Relaxed structures from a DFT study of CHNH2 adsorbed on Co(0001)

They can include metastable forms and reference structures, such as a clean host or a free molecule. Learned potentials proposed many of the starting structures, and made any amorphous part.

A slab (CCo64H3N, net moment 102.8 μB), relaxed in rev-vdW-DF2 with the first 32 atoms held:
69
Lattice="9.913 0 0 -4.9565 8.5849 0 0 0 22.5" pbc="T T F"
Co 0 1.431 6
Co 2.478 1.431 6
Co 4.957 1.431 6
Co 7.435 1.431 6
Co -1.239 3.577 6
Co 1.239 3.577 6
Co 3.717 3.577 6
Co 6.196 3.577 6
Co -2.478 5.723 6
Co 0 5.723 6
Co 2.478 5.723 6
Co 4.957 5.723 6
Co -3.717 7.87 6
Co -1.239 7.87 6
Co 1.239 7.87 6
Co 3.717 7.87 6
Co 1.239 0.715 8.001
Co 3.717 0.715 8.001
Co 6.196 0.715 8.001
Co 8.674 0.715 8.001
Co 0 2.862 8.001
Co 2.478 2.862 8.001
Co 4.957 2.862 8.001
Co 7.435 2.862 8.001
Co -1.239 5.008 8.001
Co 1.239 5.008 8.001
Co 3.717 5.008 8.001
Co 6.196 5.008 8.001
Co -2.478 7.154 8.001
Co 0 7.154 8.001
Co 2.478 7.154 8.001
Co 4.957 7.154 8.001
Co 0.005 1.43 10.036
Co 2.485 1.431 10.035
Co 4.968 1.435 10.037
Co 7.436 1.433 10.037
Co -1.237 3.574 10.033
Co 1.245 3.574 10.041
Co 3.727 3.576 10.035
Co -2.483 5.714 10.042
Co 0.008 5.724 10.035
Co 2.482 5.724 10.038
Co 4.972 5.715 10.043
Co -3.711 7.87 10.035
Co -1.234 7.867 10.035
Co 1.244 7.863 10.041
Co 3.723 7.867 10.037
Co 6.202 3.583 10.07
Co 1.244 0.723 11.977
Co 3.722 0.717 11.973
Co 6.2 0.686 11.962
Co 8.678 0.718 11.977
Co 4.954 2.834 12.05
Co 7.447 2.832 12.049
Co -0.01 2.862 11.981
Co 2.497 2.863 11.979
Co -1.213 5.01 11.956
Co 1.242 5 11.986
Co 3.699 5.012 11.959
Co -2.471 7.166 11.968
Co -0.002 7.151 11.982
Co 2.487 7.151 11.985
Co 4.955 7.168 11.97
Co 6.197 5.056 12.07
C 6.203 3.1 13.492
N 6.209 4.488 13.99
H 6.182 2.347 14.301
H 5.375 4.733 14.537
H 7.052 4.731 14.523

A slab (CCo64H3N, net moment 102.8 μB), relaxed in rev-vdW-DF2 with the first 32 atoms held:
69
Lattice="9.913 0 0 -4.9565 8.5849 0 0 0 22.5" pbc="T T F"
Co 0 1.431 6
Co 2.478 1.431 6
Co 4.957 1.431 6
Co 7.435 1.431 6
Co -1.239 3.577 6
Co 1.239 3.577 6
Co 3.717 3.577 6
Co 6.196 3.577 6
Co -2.478 5.723 6
Co 0 5.723 6
Co 2.478 5.723 6
Co 4.957 5.723 6
Co -3.717 7.87 6
Co -1.239 7.87 6
Co 1.239 7.87 6
Co 3.717 7.87 6
Co 1.239 0.715 8.001
Co 3.717 0.715 8.001
Co 6.196 0.715 8.001
Co 8.674 0.715 8.001
Co 0 2.862 8.001
Co 2.478 2.862 8.001
Co 4.957 2.862 8.001
Co 7.435 2.862 8.001
Co -1.239 5.008 8.001
Co 1.239 5.008 8.001
Co 3.717 5.008 8.001
Co 6.196 5.008 8.001
Co -2.478 7.154 8.001
Co 0 7.154 8.001
Co 2.478 7.154 8.001
Co 4.957 7.154 8.001
Co 2.485 1.425 10.035
Co 4.968 1.427 10.042
Co -1.242 3.566 10.031
Co 1.248 3.574 10.029
Co 3.722 3.573 10.039
Co 6.206 3.567 10.036
Co -2.472 5.717 10.035
Co 0.004 5.718 10.037
Co 2.485 5.717 10.03
Co 4.963 5.718 10.036
Co -3.709 7.861 10.032
Co -1.232 7.863 10.035
Co 1.244 7.871 10.04
Co 3.725 7.878 10.049
Co -0.006 1.417 10.052
Co 7.448 1.429 10.054
Co 0.031 2.884 11.943
Co 1.261 0.71 11.965
Co 3.715 0.71 11.972
Co 6.178 0.676 12.014
Co 2.478 2.855 11.98
Co 4.936 2.883 11.966
Co -1.239 4.997 11.976
Co 1.241 5.004 11.979
Co 3.723 5.008 11.98
Co 6.203 5.003 11.979
Co -2.47 7.147 11.976
Co -0.002 7.141 11.974
Co 2.481 7.113 11.96
Co 4.974 7.138 11.971
Co 8.705 0.68 12.093
Co 7.435 2.911 12.058
C 7.369 1.546 13.356
H 6.394 1.114 13.795
N 8.482 1.082 14.104
H -0.761 1.781 14.427
H 8.338 0.313 14.765

A slab (CCo64H3N, net moment 103.1 μB), relaxed in rev-vdW-DF2 with the first 32 atoms held:
69
Lattice="9.913 0 0 -4.9565 8.5849 0 0 0 22.5" pbc="T T F"
Co 0 1.431 6
Co 2.478 1.431 6
Co 4.957 1.431 6
Co 7.435 1.431 6
Co -1.239 3.577 6
Co 1.239 3.577 6
Co 3.717 3.577 6
Co 6.196 3.577 6
Co -2.478 5.723 6
Co 0 5.723 6
Co 2.478 5.723 6
Co 4.957 5.723 6
Co -3.717 7.87 6
Co -1.239 7.87 6
Co 1.239 7.87 6
Co 3.717 7.87 6
Co 1.239 0.715 8.001
Co 3.717 0.715 8.001
Co 6.196 0.715 8.001
Co 8.674 0.715 8.001
Co 0 2.862 8.001
Co 2.478 2.862 8.001
Co 4.957 2.862 8.001
Co 7.435 2.862 8.001
Co -1.239 5.008 8.001
Co 1.239 5.008 8.001
Co 3.717 5.008 8.001
Co 6.196 5.008 8.001
Co -2.478 7.154 8.001
Co 0 7.154 8.001
Co 2.478 7.154 8.001
Co 4.957 7.154 8.001
Co 2.474 1.416 10.048
Co 4.964 1.428 10.04
Co 7.444 1.429 10.021
Co -1.238 3.571 10.027
Co 1.248 3.573 10.024
Co 3.726 3.571 10.036
Co 6.202 3.572 10.041
Co -2.471 5.717 10.031
Co 0.009 5.718 10.038
Co 2.486 5.718 10.032
Co 4.968 5.724 10.037
Co -1.229 7.865 10.032
Co 1.245 7.87 10.033
Co 0.01 1.411 10.069
Co -3.708 7.874 10.058
Co 3.722 7.871 10.053
Co -0.007 2.895 11.945
Co 3.743 0.708 11.974
Co 6.21 0.711 11.976
Co 2.492 2.873 11.962
Co 4.967 2.858 11.982
Co 7.448 2.852 11.977
Co -1.232 5.003 11.976
Co 1.246 5.001 11.977
Co 3.722 5.001 11.969
Co 6.209 5 11.977
Co -2.437 7.127 11.964
Co 0.006 7.149 11.977
Co 2.452 7.138 11.966
Co 4.967 7.13 12.017
Co 1.284 0.723 12.101
Co 8.654 0.719 12.066
C 9.792 0.013 13.403
H 4.751 7.548 13.849
N 0.851 0.761 14.119
H 0.588 1.698 14.426
H 1.457 0.268 14.781
